Relaxed surfaces of Bi2InO5 (Pnma)

Miller indices refer to the conventional cell with roughly a = 8.0 Å, b = 3.8 Å, c = 16.3 Å. A slab's termination, or an adsorbate's site, needn't be the most stable one. Unless it was free, the lattice is the bulk crystal's, which may come from another functional.

A (112) slab (32 Bi, 16 In and 80 O atoms), relaxed in r2SCAN with the first 50 atoms held:
128
Lattice="8.7276 0 0 3.1945 17.4929 0 0 0 26.7161" pbc="T T F"
In 1.12 2.886 11.1
O 8.527 4.606 11.141
O 2.894 1.242 11.322
O 3.864 16.107 11.321
Bi 3.729 5.831 11.431
O 4.486 10.186 11.402
In 6.282 8.785 11.737
O 9.602 15.39 11.726
O 7.687 7.168 11.782
O 7.429 12.93 11.821
O 5.515 4.707 11.877
In 8.835 11.313 11.865
O 1.903 9.912 12.201
Bi 2.66 14.266 12.172
O 0.3 1.362 12.28
O 2.525 3.99 12.282
O 6.59 15.491 12.461
In 5.269 17.211 12.503
Bi 4.594 2.24 12.612
O 4.44 13.144 12.616
O 6.454 0.839 12.98
Bi 7.294 5.179 12.987
O 8.057 9.781 13.064
O 10.155 12.55 13.06
Bi 9.756 8.162 13.259
Bi 3.763 10.633 13.457
O 3.871 0.463 13.736
O 3.364 6.245 13.656
O 5.463 9.014 13.652
Bi 6.225 13.616 13.729
O 9.08 5.651 14.101
Bi 8.925 16.555 14.104
In 8.25 1.584 14.213
O 6.93 3.304 14.255
O 10.994 14.805 14.434
O 4.491 17.433 14.436
Bi 2.132 4.529 14.544
O 2.889 8.883 14.515
O 8.005 14.088 14.839
O 6.09 5.865 14.895
In 4.685 7.483 14.851
O 5.832 11.627 14.934
O 3.917 3.405 14.99
In 7.237 10.01 14.979
O 9.034 8.61 15.314
Bi 9.79 12.964 15.285
O 7.431 0.06 15.394
O 0.928 2.688 15.396
O 4.993 14.189 15.575
In 3.672 15.909 15.617
O 4.166 6.093 7.179
Bi 9.37 17.354 7.241
Bi 7.686 12.963 7.273
O 6.849 1.826 7.386
O 9.119 11.447 7.363
Bi 0.5 1.416 7.957
O 4.325 2.791 7.952
In 2.962 4.453 8.149
O 6.143 8.742 8.16
O 6.539 11.556 8.228
O 11.188 17.007 8.203
O 1.169 5.425 8.382
Bi 5.38 6.938 8.557
In 7.92 9.941 8.709
O 7.084 5.863 8.839
In 10.504 12.392 8.828
O 8.872 13.763 8.814
O 5.107 17.482 8.798
Bi 6.212 3.273 8.898
O 8.186 17.192 8.902
O 3.482 11.179 8.954
O 2.005 2.78 9.159
Bi 4.19 15.492 9.185
In 3.605 1.238 9.323
O 9.131 8.327 9.264
O 5.984 14.33 9.333
O 4.295 5.093 9.602
O 8.288 2.002 9.75
Bi 8.879 6.36 9.879
O 9.643 10.904 9.989
Bi 2.628 9.472 10.131
Bi 5.339 11.865 10.107
O 2.843 13.696 10.135
O 5.557 1.914 10.493
O 4.865 7.508 10.606
O 7.025 10.357 10.588
Bi 7.721 14.818 10.632
Bi 7.304 0.408 10.964
O 1.983 6.862 10.993
O 2.809 11.933 15.723
Bi 3.021 0.894 15.752
Bi 5.798 3.977 16.084
O 6.494 8.438 16.128
O 8.655 11.287 16.11
O 7.962 16.881 16.223
O 1.948 5.099 16.582
Bi 8.18 6.93 16.609
Bi 2.163 9.323 16.585
O 3.876 7.891 16.727
Bi 4.64 12.435 16.837
O 5.232 16.793 16.967
O 9.224 13.702 17.114
In 6.719 0.064 17.393
O 7.536 4.465 17.383
Bi 9.329 3.303 17.531
O 4.389 10.468 17.453
O 11.514 16.015 17.557
O 5.333 1.603 17.814
O 10.037 7.616 17.762
Bi 7.308 15.522 17.818
O 8.412 1.313 17.918
O 4.648 5.032 17.902
In 3.015 6.403 17.888
O 6.435 12.932 17.877
In 5.6 8.854 18.007
Bi 8.14 11.857 18.159
O 3.623 13.37 18.334
O 2.331 1.789 18.513
O 6.98 7.239 18.488
O 7.376 10.053 18.557
In 10.557 14.342 18.567
O 9.195 16.004 18.764
Bi 4.292 17.379 18.759
O 6.67 16.969 19.33
Bi 5.833 5.832 19.443
O 4.401 7.348 19.354
Bi 4.149 1.441 19.475
O 9.353 12.702 19.537

A (101) slab (16 Bi, 8 In and 40 O atoms), relaxed in r2SCAN with the first 26 atoms held:
64
Lattice="3.7337 0 0 0 17.9632 0 0 0 28.5941" pbc="T T F"
O 0.933 2.138 11.624
In 2.8 9.625 11.925
O 2.8 4.812 12.009
O 0.933 8.761 12.322
O 2.8 14.386 12.362
Bi 0.933 13.061 12.475
O 0.933 17.311 12.533
O 2.8 11.633 12.674
In 2.8 16.467 12.971
In 0.933 1.496 13.668
O 0.933 6.33 13.965
O 2.8 0.652 14.106
Bi 2.8 4.903 14.163
O 0.933 3.577 14.277
O 2.8 9.202 14.317
O 0.933 13.151 14.63
In 0.933 8.338 14.714
O 2.8 15.825 15.015
Bi 2.8 11.302 15.384
O 0.933 1.324 15.964
O 0.933 10.255 15.989
Bi 0.933 14.792 16.02
O 2.8 4.991 16.312
Bi 2.8 0.203 16.419
O 0.933 7.54 16.73
O 2.8 13.888 16.996
O 2.8 5.081 7.152
O 0.933 9.719 7.773
In 0.933 5.136 7.866
O 2.8 12.384 8.007
Bi 2.8 8.414 8.492
Bi 0.933 11.516 8.734
O 0.933 6.984 8.936
O 0.933 15.823 8.884
Bi 2.8 14.833 9.504
O 2.8 1.408 9.592
O 0.933 4.047 9.7
O 2.8 10.297 9.817
Bi 0.933 17.877 10.225
O 0.933 12.872 10.308
Bi 2.8 3.158 10.618
O 2.8 7.761 10.673
O 2.8 16.638 10.72
Bi 0.933 6.698 11.222
Bi 0.933 3.284 17.191
O 0.933 16.524 17.574
O 2.8 2.129 17.679
Bi 2.8 6.657 17.709
O 2.8 11.191 17.862
O 0.933 5.587 18.584
Bi 0.933 10.242 18.642
In 2.8 13.159 18.988
O 2.8 8.19 19.138
O 0.933 2.867 19.445
O 0.933 12.345 19.459
Bi 0.933 16.473 19.684
O 2.8 15.104 19.763
In 2.8 2.075 19.926
O 2.8 0.035 19.956
In 0.933 4.803 20.642
O 0.933 9.537 20.776
O 2.8 3.926 21.092
O 0.933 6.745 21.33
Bi 2.8 8.204 21.273

A (115) slab (40 Bi, 20 In and 100 O atoms), relaxed in r2SCAN with the first 62 atoms held:
160
Lattice="8.7276 0 0 -0.7413 23.3489 0 0 0 26.1292" pbc="T T F"
O 7.429 1.933 11.004
In 6.867 8.023 11.01
In 5.911 11.488 10.991
O 5.349 17.578 10.996
O 4.721 20.961 11.116
Bi 4.956 15.273 11.305
O 5.092 9.619 11.463
In 3.944 19.078 11.602
Bi 3.022 22.523 11.585
O 4.591 13.047 11.717
O 4.44 1.812 11.818
O 3.864 5.045 11.817
Bi 2.66 3.018 11.86
O 0.874 4.226 11.901
O 2.518 8.86 11.895
O 2.147 20.496 11.855
O 1.427 1.089 11.988
Bi 0.658 10.291 12.118
Bi 1.795 6.781 12.215
O 1.026 15.983 12.345
O -0.065 8.212 12.438
O 1.579 12.846 12.431
O 7.317 12.027 12.516
Bi -0.207 14.054 12.472
O 6.741 15.26 12.514
O -0.435 19.925 12.478
O 6.59 4.025 12.616
Bi 7.418 17.898 12.748
In 6.496 21.343 12.731
O 6.089 7.453 12.869
Bi 6.225 1.799 13.028
O 5.718 19.46 13.217
In 5.269 5.584 13.342
In 4.314 9.049 13.323
O 3.752 15.139 13.329
O 5.091 22.843 13.337
O 3.124 18.522 13.448
Bi 3.358 12.834 13.638
O 3.495 7.18 13.796
In 2.346 16.639 13.935
Bi 1.424 20.084 13.918
O 2.994 10.609 14.049
O 2.267 2.607 14.149
Bi 1.063 0.579 14.193
O 8.005 1.788 14.234
O 0.921 6.421 14.228
O 0.55 18.057 14.187
O 2.101 22.722 14.151
O 7.816 21.999 14.321
Bi 0.198 4.342 14.547
Bi 7.789 7.852 14.451
O 8.156 13.544 14.677
O 7.066 5.773 14.77
O 5.72 9.588 14.849
O -0.019 10.407 14.764
Bi 6.923 11.616 14.805
O 5.144 12.821 14.847
O 6.695 17.486 14.81
O 4.993 1.586 14.949
Bi 5.821 15.459 15.08
In 4.899 18.904 15.063
O 4.491 5.014 15.202
O 6.134 13.714 7.067
Bi 5.127 11.842 7.491
O 3.748 1.61 7.638
O 3.13 4.91 7.802
O 3.496 13.205 7.761
Bi 4.326 15.23 7.824
O 4.472 17.719 7.962
O 1.045 19.79 8.011
Bi 2.008 23.019 8.048
O 1.671 16.804 8.115
In 2.146 3.044 8.186
O 0.048 8.567 8.183
O 0.562 12.385 8.246
Bi 2.742 18.803 8.225
O 3.815 20.575 8.304
O 1.231 1.19 8.522
Bi 0.615 6.517 8.474
In 7.635 13.746 8.545
O 7.069 0.027 8.763
In -0.147 10.47 8.812
O 0.372 4.09 8.924
Bi 5.544 1.591 9.004
O 6.738 11.85 9.01
Bi 6.505 17.853 9.08
In 5.465 21.523 9.243
O 5.903 14.983 9.334
O 6.775 19.873 9.28
O 4.2 11.274 9.391
O 5.958 4.357 9.504
O 3.744 23.147 9.486
Bi 4.128 5.376 9.598
Bi 2.328 12.684 9.623
O 2.366 6.797 9.713
O 3.159 15.252 9.841
O 3.243 3.339 9.923
O 5.072 7.284 9.957
Bi 3.493 9.055 9.951
O 0.148 14.587 10.029
O 1.216 22.431 9.983
O 1.601 10.603 10.076
Bi 1.302 16.415 10.127
In 0.127 0.49 10.202
O 8.112 6.393 10.278
O -0.349 17.649 10.337
O 2.517 18.219 10.286
Bi 0.192 20.405 10.358
Bi 7.795 4.154 10.635
O 7.645 9.951 10.657
O 7.416 22.029 10.978
O 4.138 16.893 15.351
Bi 3.886 22.804 15.38
In 2.707 6.624 15.65
O 3.513 20.567 15.6
O 2.131 12.693 15.68
O 1.511 16.07 15.746
In 3.701 3.144 15.798
O 1.923 4.714 15.983
Bi 1.766 10.543 15.998
O 1.512 8.318 16.343
O 6.428 19.823 16.342
O 0.625 20.406 16.306
O 0.578 0.204 16.357
In 0.817 14.24 16.4
Bi -0.218 17.72 16.352
Bi 7.576 21.606 16.405
O 5.708 22.725 16.396
O 8.075 3.865 16.55
O 7.743 15.59 16.647
Bi 6.048 5.479 16.724
O 4.442 7.291 16.654
O 6.497 11.385 16.825
Bi 7.161 1.968 16.994
Bi 5.313 9.196 17.015
O 5.501 3.34 17.102
O 7.353 7.798 17.052
O 3.512 10.405 17.054
O 2.728 23.072 17.136
In 3.184 16.639 17.205
O 5.215 15.149 17.301
O 4.255 18.619 17.47
Bi 2.463 20.102 17.531
O 2.767 2.764 17.622
Bi 4.251 13.225 17.574
O 1.71 18.12 17.586
In 1.897 0.941 17.778
O 0.561 10.704 17.758
O 2.682 14.686 17.804
In 1.08 4.053 17.855
Bi 0.371 7.982 18.163
In 7.767 12.007 18.289
O -0.023 13.8 18.286
O 7.164 17.761 18.352
O 7.493 21.316 18.389
O 0.247 2.137 18.457
O 0.847 5.978 18.461
Bi 6.059 19.467 18.491
Bi 7.033 15.246 18.633
O 6.101 13.16 18.968

A (102) slab (16 Bi, 8 In and 40 O atoms), relaxed in r2SCAN with the first 26 atoms held:
64
Lattice="3.7337 0 0 0 22.5692 0 0 0 26.8134" pbc="T T F"
Bi 2.8 4.92 11.262
O 0.933 10.575 11.314
O 0.933 21.703 11.458
O 0.933 3.697 11.786
In 0.933 1.53 11.862
In 2.8 21.04 12.139
O 2.8 18.872 12.215
O 2.8 0.866 12.542
O 2.8 11.994 12.686
Bi 0.933 17.65 12.739
O 0.933 8.229 12.871
O 2.8 5.678 13.274
In 2.8 14.215 13.295
O 2.8 16.357 13.376
Bi 0.933 11.191 13.59
O 0.933 13.52 13.943
O 0.933 2.087 14.096
Bi 2.8 7.678 14.082
O 2.8 21.072 14.282
Bi 0.933 4.348 14.763
O 0.933 18.412 14.756
Bi 2.8 1.166 14.879
O 2.8 9.672 14.886
O 0.933 7.012 15.36
O 2.8 3.427 15.546
Bi 0.933 20.406 15.56
O 0.933 2.48 7.335
O 2.8 0.069 8.149
Bi 2.8 2.174 8.376
O 0.933 19.192 8.392
O 2.8 15.56 8.842
Bi 0.933 21.642 9.148
Bi 2.8 18.409 9.252
O 2.8 3.937 9.414
O 0.933 12.914 9.637
O 0.933 1.344 9.765
Bi 0.933 14.925 9.903
O 2.8 20.523 9.921
O 2.8 8.966 10.1
Bi 2.8 11.431 10.382
In 0.933 8.343 10.739
O 0.933 16.896 10.703
O 0.933 6.184 10.758
O 2.8 14.442 11.224
O 2.8 14.591 15.705
In 0.933 13.839 16.112
Bi 2.8 17.092 16.068
O 0.933 11.826 16.469
O 0.933 0.294 16.555
O 2.8 19.356 16.728
O 0.933 4.672 17.035
Bi 2.8 10.258 16.963
O 0.933 16.107 17.171
In 0.933 6.887 17.508
O 0.933 8.994 17.486
In 2.8 4.05 17.714
O 2.8 6.239 18.224
O 2.8 2.171 18.47
O 2.8 17.397 18.505
Bi 0.933 0.649 18.58
In 2.8 19.712 18.799
O 2.8 21.731 18.88
Bi 0.933 16.785 19.266
O 0.933 18.935 19.532

A (114) slab (32 Bi, 16 In and 80 O atoms), relaxed in r2SCAN with the first 46 atoms held:
128
Lattice="8.7276 0 0 -2.3386 21.0398 0 0 0 24.7353" pbc="T T F"
O 3.025 14.702 10.427
O 1.297 0.084 10.598
In 6.282 9.332 10.638
O 4.486 10.769 10.732
O -0.541 17.689 10.726
Bi 7.294 5.517 10.765
In 8.25 1.721 10.872
In -1.861 19.319 11.275
O 6.93 3.351 11.421
O 1.903 10.271 11.415
Bi -0.905 15.523 11.382
In 0.107 11.708 11.509
O 5.092 20.955 11.549
O 3.364 6.338 11.719
Bi 1.029 8.286 11.908
O -1.298 13.266 11.944
O 0.352 5.639 11.968
Bi 2.997 0.656 12.125
Bi 2.132 4.436 12.06
O 2.518 20.249 12.062
O 3.917 3.23 12.153
O -0.671 9.89 12.201
O 0.928 2.425 12.328
O 3.864 16.449 12.407
O 5.463 8.984 12.535
O 0.874 15.645 12.582
Bi 1.795 18.218 12.61
Bi 2.66 14.439 12.675
O -0.065 19.665 12.673
O 6.09 5.608 12.791
Bi 3.763 10.588 12.828
O 4.44 13.236 12.767
O 1.427 12.536 13.016
In 4.685 7.166 13.227
O 6.089 18.959 13.186
O 2.889 8.604 13.321
O 6.59 15.523 13.315
Bi 5.697 3.352 13.353
In 4.314 20.595 13.46
In 5.269 17.154 13.863
O 5.332 1.186 14.009
O 0.306 8.106 14.003
Bi 6.225 13.357 13.971
In 7.237 9.543 14.097
O 3.495 18.79 14.137
O 1.767 4.173 14.308
O 5.34 1.622 6.989
Bi 7.32 0.888 7.305
O 0.603 13.341 7.285
O 4.194 19.834 7.391
Bi -0.975 14.745 7.576
O -0.126 9.675 7.685
O -1.346 17.446 7.725
O 2.644 2.392 7.784
O -1.964 20.342 7.911
Bi 5.689 18.543 7.967
O 6.666 13.042 8.068
O 4.355 16.851 8.119
In -0.501 11.575 8.206
Bi 0.001 7.678 8.272
In 1.187 3.7 8.589
In 2.018 0.462 8.672
Bi 4.662 2.651 8.655
O 3.644 12.41 8.686
O 0.914 19.755 8.815
O 0.267 1.945 8.917
In 1.962 13.643 8.91
Bi 0.644 17.747 8.859
O -0.217 5.174 8.998
O 6.596 1.214 9.288
O 1.727 7.964 9.39
Bi 2.888 10.219 9.381
O 0.1 14.931 9.434
O 5.616 5.561 9.632
Bi 3.713 6.53 9.561
O 4.546 8.468 9.65
O 1.002 11.962 9.66
O 3.931 1.014 9.856
O 7.01 11.138 9.905
Bi 3.159 20.427 9.923
O 2.494 4.312 10.021
Bi 5.394 12.764 9.964
O 5.353 18.45 10.062
O 7.623 7.717 10.172
O 5.964 15.455 10.223
Bi 4.181 16.55 10.203
O 2.464 17.736 10.317
O 2.327 1.138 14.418
Bi 0.611 2.324 14.533
O 7.555 3.42 14.512
O 5.897 11.157 14.563
O 8.166 0.424 14.674
O 2.297 14.563 14.715
Bi -0.603 6.111 14.772
O 6.51 7.736 14.83
Bi -0.706 19.488 14.812
O 0.861 17.861 14.879
O 3.79 6.913 15.075
O 0.246 10.407 15.085
O -0.825 13.314 15.103
Bi 1.079 12.344 15.174
O 4.692 3.943 15.301
O 3.064 10.91 15.345
Bi 1.904 8.655 15.354
O -1.804 17.661 15.447
O 5.009 13.7 15.737
In 2.83 5.232 15.825
O 4.525 16.929 15.818
Bi 4.147 1.128 15.876
O 1.539 20.159 15.921
O 1.148 6.464 16.049
In 3.605 15.174 16.146
Bi 0.13 16.223 16.08
In 2.774 18.412 16.063
In 5.293 7.3 16.529
Bi 4.791 11.196 16.463
O 0.437 2.023 16.617
O 6.854 5.832 16.667
Bi 7.83 0.332 16.768
O 4.417 19.572 16.824
O 6.138 1.428 17.01
O 2.148 16.483 16.951
O 4.918 9.199 17.051
Bi 5.766 4.13 17.159
O -1.741 20.08 17.344
Bi 6.199 17.987 17.43
O 4.189 5.534 17.45
O -0.548 17.252 17.746

A (100) slab (24 Bi, 12 In and 60 O atoms), relaxed in r2SCAN:
96
Lattice="3.7337 0 0 0 16.1384 0 0 0 40.13" pbc="T T F"
O 2.8 6.964 6.738
In 0.933 6.871 7.477
O 0.933 5.409 9.007
Bi 2.8 3.865 9.208
O 0.933 8.179 9.176
Bi 2.8 9.6 9.522
O 0.933 11.123 9.454
O 0.933 2.659 9.814
O 2.8 13.39 10.868
Bi 0.933 6.745 10.954
O 2.8 4.834 11.093
O 2.8 8.063 11.138
Bi 0.933 12.258 11.127
O 2.8 0.375 11.325
In 0.933 1.307 11.366
O 2.8 10.746 11.545
O 0.933 2.841 12.848
Bi 2.8 15.007 12.993
In 2.8 9.235 13.148
O 0.933 12.857 13.099
O 0.933 0.017 13.216
Bi 2.8 4.111 13.169
O 0.933 8.386 13.299
O 0.933 5.414 13.582
O 2.8 10.762 14.679
O 2.8 0.003 15.145
In 0.933 6.933 15.089
Bi 0.933 12.081 15.136
O 2.8 3.215 15.182
O 2.8 7.807 15.245
Bi 0.933 1.198 15.253
O 2.8 13.342 15.603
O 0.933 5.309 16.594
Bi 2.8 9.246 17.037
Bi 2.8 4.09 17.077
O 0.933 11.237 17.104
In 2.8 14.955 17.073
O 0.933 15.91 17.115
O 0.933 8.06 17.174
O 0.933 2.724 17.526
O 2.8 13.496 18.628
O 2.8 4.858 19.024
O 2.8 0.297 19.093
In 0.933 1.233 19.072
O 2.8 8.104 19.1
Bi 0.933 12.125 19.069
Bi 0.933 6.929 19.188
O 2.8 10.873 19.559
O 0.933 2.804 20.571
Bi 2.8 14.998 20.942
O 0.933 0.035 21.03
O 0.933 8.367 21.037
Bi 2.8 4.056 21.061
In 2.8 9.302 21.058
O 0.933 12.928 21.106
O 0.933 5.427 21.502
O 2.8 10.793 22.604
O 2.8 3.168 23.026
O 2.8 7.841 23.015
O 2.8 16.129 22.956
Bi 0.933 1.176 23.093
In 0.933 6.886 23.057
Bi 0.933 12.159 23.053
O 2.8 13.378 23.536
O 0.933 5.272 24.527
Bi 2.8 9.267 24.877
O 0.933 11.284 24.948
O 0.933 15.876 24.885
Bi 2.8 4.012 24.994
O 0.933 8.072 24.985
In 2.8 15.002 25.041
O 0.933 2.693 25.451
O 2.8 13.483 26.548
O 2.8 0.317 26.831
O 2.8 8.086 26.914
In 0.933 1.166 26.982
O 2.8 4.788 27.031
Bi 0.933 12.18 26.961
Bi 0.933 6.938 27.137
O 2.8 10.911 27.282
O 0.933 2.677 28.585
O 0.933 8.444 28.805
In 2.8 9.376 28.764
Bi 2.8 4.189 29.004
O 0.933 12.903 29.037
O 0.933 16.133 28.992
Bi 2.8 14.814 29.176
O 0.933 5.321 29.262
O 2.8 10.728 30.316
Bi 0.933 1.531 30.608
O 2.8 3.053 30.676
Bi 0.933 11.934 30.922
O 2.8 0.11 30.954
O 2.8 13.478 31.123
In 2.8 14.94 32.653
O 0.933 15.033 33.392

A (115) slab (40 Bi, 20 In and 100 O atoms), relaxed in r2SCAN with the first 62 atoms held:
160
Lattice="8.7276 0 0 -0.7413 23.3489 0 0 0 26.161" pbc="T T F"
O 2.524 14.582 10.963
In 2.075 0.706 11.088
In 1.12 4.172 11.069
O 0.557 10.261 11.075
O 1.896 17.965 11.082
O -0.07 13.644 11.194
Bi 0.164 7.956 11.383
O 0.3 2.302 11.542
In 7.879 11.761 11.681
Bi 6.957 15.206 11.663
O 8.527 5.731 11.795
O 6.083 13.179 11.933
O 7.634 17.844 11.897
Bi 5.855 19.05 11.939
O 7.059 21.078 11.895
O 6.454 1.543 11.974
O 4.069 20.259 11.98
O 4.622 17.122 12.067
Bi 4.594 2.975 12.197
Bi 4.99 22.813 12.293
O 4.962 8.666 12.423
O 3.871 0.896 12.516
O 5.515 5.529 12.51
O 2.525 4.71 12.594
Bi 3.729 6.738 12.551
O 1.949 7.943 12.593
O 3.5 12.609 12.556
O 1.057 20.057 12.694
Bi 2.626 10.581 12.826
In 1.704 14.027 12.809
O 1.297 0.137 12.948
Bi 0.692 17.832 13.106
O 0.926 12.143 13.295
In 8.25 1.733 13.402
O 7.687 7.822 13.407
O 0.299 15.527 13.415
In -0.264 21.616 13.421
O 7.06 11.206 13.527
Bi 7.294 5.517 13.716
O 6.689 23.212 13.874
In 6.282 9.322 14.013
Bi 5.36 12.768 13.996
O 6.93 3.292 14.128
O 6.037 15.405 14.229
O 5.461 18.639 14.228
O 4.486 10.74 14.266
Bi 4.257 16.611 14.271
O 2.472 17.82 14.312
O 4.115 22.453 14.306
O 3.025 14.683 14.399
Bi 2.997 0.536 14.529
Bi 3.392 20.374 14.626
O 3.917 3.09 14.842
O 3.364 6.227 14.756
O 1.533 21.806 14.849
O 0.928 2.271 14.927
Bi 2.132 4.299 14.883
O 0.352 5.505 14.925
O 1.903 10.17 14.889
O -0.541 17.618 15.027
In 0.107 11.588 15.142
Bi 1.029 8.142 15.159
O 1.793 6.781 6.992
O 8.204 1.673 7.299
O 1.902 22.756 7.288
Bi 0.503 3.848 7.606
Bi -0.004 7.649 7.571
Bi 0.914 0.313 7.69
O 6.779 17.521 7.717
O 7.645 21.917 7.698
O 7.701 5.856 7.779
O 1.992 2.204 7.982
O -0.301 10.492 8.022
O 5.017 12.568 8.08
Bi 5.965 15.352 8.16
O 4.551 4.982 8.265
O 5.525 9.562 8.254
Bi 6.666 11.467 8.311
O 7.664 13.344 8.399
In 5.119 18.662 8.397
Bi 3.767 22.553 8.48
In 2.966 6.396 8.612
O 4.264 16.842 8.559
O 4.856 1.25 8.807
O 1.432 16.057 8.848
In 3.741 3.075 8.86
Bi -0.089 17.599 9.039
O 3.506 19.861 9.012
Bi 1.665 10.469 9.111
O 1.919 4.653 9.165
O 1.955 12.49 9.288
In 0.677 14.164 9.317
O 8.072 3.788 9.371
Bi 6.371 5.417 9.505
O 1.099 7.621 9.48
O 7.617 15.818 9.587
O 0.463 20.261 9.722
Bi 7.454 21.412 9.719
Bi 7.031 1.788 9.834
O 6.413 19.538 9.755
O -0.132 23.335 9.785
O 5.727 22.531 9.855
O 4.132 7.246 10.148
O 5.167 14.969 10.119
O 5.553 3.412 10.198
O 7.052 7.996 10.245
Bi 5.25 9.096 10.257
In 3.231 16.426 10.312
O 2.634 22.357 10.341
O 6.424 10.968 10.377
Bi 4.115 12.975 10.399
O 3.56 10.312 10.468
O 2.915 2.621 10.756
Bi 2.306 20.146 10.758
O 7.735 20.972 15.26
Bi 7.829 15.513 15.471
O 8.123 9.65 15.582
In 5.912 22.641 15.718
O 5.445 8.754 15.844
O 7.544 13.117 15.839
O 6.121 5.387 15.86
In 6.899 19.16 15.872
Bi 5.702 3.153 16.046
O 5.138 20.738 16.059
O 1.883 12.321 16.227
Bi 3.538 10.635 16.272
O 3.861 16.59 16.315
In 4.615 6.934 16.424
O 5.462 0.965 16.451
Bi 2.696 14.256 16.518
O 4.704 12.697 16.622
O 0.85 15.327 16.586
O 2.729 8.307 16.736
O 2.595 19.901 16.656
O 7.657 23.286 16.709
Bi 0.524 21.472 16.799
O 1.725 4 16.9
Bi 0.553 1.844 17.081
O 7.455 3.083 17.119
Bi 1.722 17.996 17.066
O 2.575 0.483 17.169
O 0.026 19.336 17.164
O 0.212 7.626 17.317
In 7.055 9.02 17.284
O 6.572 15.643 17.259
Bi 7.885 5.685 17.509
Bi 6.48 12.91 17.692
O 6.041 18.849 17.755
O 4.55 3.345 17.871
O 6.395 7.166 17.917
In 5.156 17.032 17.857
O 6.792 10.878 18.029
In 4.325 20.097 17.951
Bi 4.323 0.652 18.276
O 3.771 6.445 18.283
In 2.983 4.559 18.393
O 3.492 18.169 18.594
O 4.078 22.006 18.583
Bi 2.036 7.643 18.685
O 1.333 5.674 19.109

A (102) slab (16 Bi, 8 In and 40 O atoms), relaxed in r2SCAN:
64
Lattice="3.7337 0 0 0 22.5692 0 0 0 25.8715" pbc="T T F"
Bi 0.933 21.867 7.427
O 0.933 1.267 7.939
O 0.933 12.793 8.007
O 2.8 20.943 8.022
Bi 0.933 14.889 8.091
O 2.8 8.911 8.248
Bi 2.8 11.363 8.485
O 0.933 6.255 8.787
In 0.933 8.361 8.957
O 0.933 16.823 9.081
O 2.8 14.569 9.2
Bi 2.8 5.023 9.345
O 0.933 10.507 9.499
O 0.933 21.667 9.713
O 0.933 3.732 9.768
In 0.933 1.589 9.964
In 2.8 21.014 10.242
O 2.8 18.882 10.49
O 2.8 12.078 10.648
O 2.8 0.916 10.707
Bi 0.933 17.672 10.88
O 0.933 8.247 11.126
O 2.8 5.686 11.328
In 2.8 14.291 11.358
Bi 0.933 11.26 11.615
O 2.8 16.405 11.582
O 0.933 13.596 11.984
O 0.933 2.122 12.211
Bi 2.8 7.653 12.24
O 2.8 21.084 12.413
Bi 2.8 1.181 12.94
Bi 0.933 4.334 12.932
O 0.933 18.336 12.852
O 2.8 9.748 13.02
O 0.933 7 13.459
Bi 0.933 20.431 13.631
O 2.8 3.393 13.661
O 2.8 14.488 13.888
O 0.933 11.678 14.289
Bi 2.8 16.823 14.257
In 0.933 13.793 14.514
O 0.933 22.398 14.543
O 2.8 19.837 14.746
Bi 2.8 10.411 14.992
O 0.933 4.599 15.165
O 0.933 16.005 15.223
O 0.933 9.202 15.381
In 0.933 7.07 15.629
In 2.8 3.926 15.907
O 2.8 1.783 16.104
O 2.8 6.417 16.159
O 2.8 17.577 16.373
Bi 0.933 0.492 16.526
O 0.933 13.515 16.672
O 2.8 11.261 16.791
In 2.8 19.723 16.914
O 2.8 21.829 17.085
Bi 0.933 16.721 17.386
O 0.933 19.172 17.624
O 0.933 7.14 17.85
Bi 2.8 13.195 17.78
O 2.8 4.248 17.933
O 2.8 15.291 17.865
Bi 2.8 6.217 18.444
